Relaxed structures: K2SCl6

Films of K2SCl6 were cut with (001) or (110) faces. Each has the bulk's composition, and bare surfaces. Indices refer to the conventional cell of the ordered crystal (C2/m). On the cubic axes of the simpler crystal in which S and Cl aren't told apart, (001) is of the type {111} and (110) is of the type {111}. The in-plane lattice was held at the bulk's, and all atoms relaxed.

K2SCl6 (C2/m), relaxed in mBEEF (VASP):
{"group": "C2/m", "cell": {"a": 12.073, "b": 6.974, "c": 6.974, "beta": 125.28}, "sites": [["Cl", "4i", 0.2353, 0, 0.2357], ["Cl", "8j", 0.0002, 0.2352, 0.7651], ["K", "4i", 0.25, 0, 0.75], ["S", "2a", 0, 0, 0]]}

K2SCl6 (C2/m), relaxed in HSE06 (VASP):
{"group": "C2/m", "cell": {"a": 12.06, "b": 6.963, "c": 6.964, "beta": 125.26}, "sites": [["Cl", "4i", 0.2334, 0, 0.2338], ["Cl", "8j", 0.0002, 0.2335, 0.7668], ["K", "4i", 0.25, 0.5, 0.25], ["S", "2a", 0, 0, 0]]}

The (001) surface of K2SCl6 (C2/m), 11.1 Å film, relaxed in r2SCAN (VASP):
18
Lattice="6.8762 0 0 -3.4381 5.9551 0 0 0 21.3531" pbc="T T F"
Cl 3.438 0.083 6.506
Cl 1.792 2.934 6.506
Cl 5.084 2.934 6.506
K 3.438 5.953 6.756
S 3.438 1.983 7.805
Cl 1.798 1.036 9.199
Cl 5.078 1.036 9.199
Cl 3.438 3.877 9.2
K 0 3.968 9.304
K 3.438 1.984 12.049
Cl 0 2.075 12.153
Cl -1.64 4.916 12.154
Cl 1.64 4.916 12.154
S 0 3.969 13.548
K -3.438 5.954 14.597
Cl -1.646 3.018 14.847
Cl 1.646 3.018 14.847
Cl 0 5.869 14.847

The (001) surface of K2SCl6 (C2/m), 11.1 Å film, relaxed in PBEsol (VASP):
18
Lattice="6.8195 0 0 -3.4097 5.9059 0 0 0 21.3531" pbc="T T F"
Cl 3.41 0.078 6.541
Cl 1.773 2.912 6.544
Cl 5.046 2.912 6.544
K 3.41 5.902 6.796
S 3.41 1.966 7.835
Cl 1.782 1.025 9.217
Cl 5.037 1.025 9.217
Cl 3.41 3.845 9.22
K 0 3.935 9.305
K 3.41 1.968 12.048
Cl 0 2.058 12.133
Cl -1.628 4.878 12.136
Cl 1.628 4.878 12.136
S 0 3.937 13.518
K 0 0.001 14.557
Cl -1.636 2.991 14.809
Cl 1.636 2.991 14.809
Cl 0 5.825 14.812

The (001) surface of K2SCl6 (C2/m), 11.1 Å film, relaxed in HSE06 (VASP):
18
Lattice="6.9655 0 0 -3.4827 6.0323 0 0 0 21.3531" pbc="T T F"
Cl 3.483 0.142 6.464
Cl 1.866 2.943 6.464
Cl 5.1 2.943 6.464
K 3.483 6.031 6.751
S 3.483 2.009 7.746
Cl 1.85 1.067 9.135
Cl 5.116 1.067 9.135
Cl 3.483 3.895 9.135
K 0 4.02 9.342
K 3.483 2.009 12.012
Cl 0 2.135 12.218
Cl -1.633 4.963 12.218
Cl 1.633 4.963 12.218
S 0 4.02 13.607
K 3.483 6.031 14.602
Cl -1.617 3.086 14.889
Cl 1.617 3.086 14.889
Cl 0 5.887 14.889

The (110) surface of K2SCl6 (C2/m), 11.1 Å film, relaxed in r2SCAN (VASP):
18
Lattice="6.8763 -0.0004 0 -3.4375 5.9548 0 0 0 21.3514" pbc="T T F"
Cl -1.647 3.021 6.505
Cl 1.645 3.016 6.505
Cl 0.003 5.87 6.505
K 0 -0.001 6.755
S 0.001 3.969 7.804
Cl -0.002 2.075 9.199
Cl -1.638 4.919 9.198
Cl 1.642 4.914 9.198
K 3.439 1.984 9.304
K 0 3.969 12.048
Cl 1.797 1.039 12.153
Cl 5.077 1.034 12.153
Cl 3.441 3.878 12.153
S 3.438 1.984 13.547
K -3.438 5.954 14.596
Cl 3.436 0.083 14.847
Cl 1.794 2.937 14.846
Cl 5.086 2.932 14.846

The (110) surface of K2SCl6 (C2/m), 11.1 Å film, relaxed in PBEsol (VASP):
18
Lattice="6.8195 -0.0002 0 -3.4091 5.9063 0 0 0 21.3514" pbc="T T F"
Cl -1.638 2.996 6.543
Cl 1.635 2.988 6.542
Cl 0.005 5.826 6.541
K 0.001 0.001 6.795
S 0.001 3.938 7.835
Cl -0.003 2.059 9.218
Cl -1.624 4.882 9.217
Cl 1.631 4.874 9.216
K 3.41 1.968 9.305
K 0 3.936 12.047
Cl 1.779 1.031 12.135
Cl 5.035 1.023 12.134
Cl 3.414 3.846 12.133
S 3.41 1.967 13.517
K 3.41 5.904 14.556
Cl 3.406 0.078 14.81
Cl 1.776 2.916 14.809
Cl 5.049 2.909 14.808

The (110) surface of K2SCl6 (C2/m), 11.1 Å film, relaxed in HSE06 (VASP):
18
Lattice="6.9657 -0.0005 0 -3.4824 6.0328 0 0 0 21.3514" pbc="T T F"
Cl -1.624 3.1 6.466
Cl 1.61 3.074 6.466
Cl 0.016 5.888 6.466
K -3.482 6.032 6.753
S 0 4.021 7.749
Cl -0.016 2.136 9.137
Cl 1.641 4.95 9.137
Cl -1.624 4.977 9.137
K 3.483 2.01 9.341
K 0 4.021 12.01
Cl 1.842 1.081 12.214
Cl 5.108 1.053 12.214
Cl 3.499 3.895 12.214
S 3.483 2.01 13.603
K -3.482 6.032 14.598
Cl 3.468 0.142 14.885
Cl 5.108 2.93 14.885
Cl 1.874 2.957 14.885
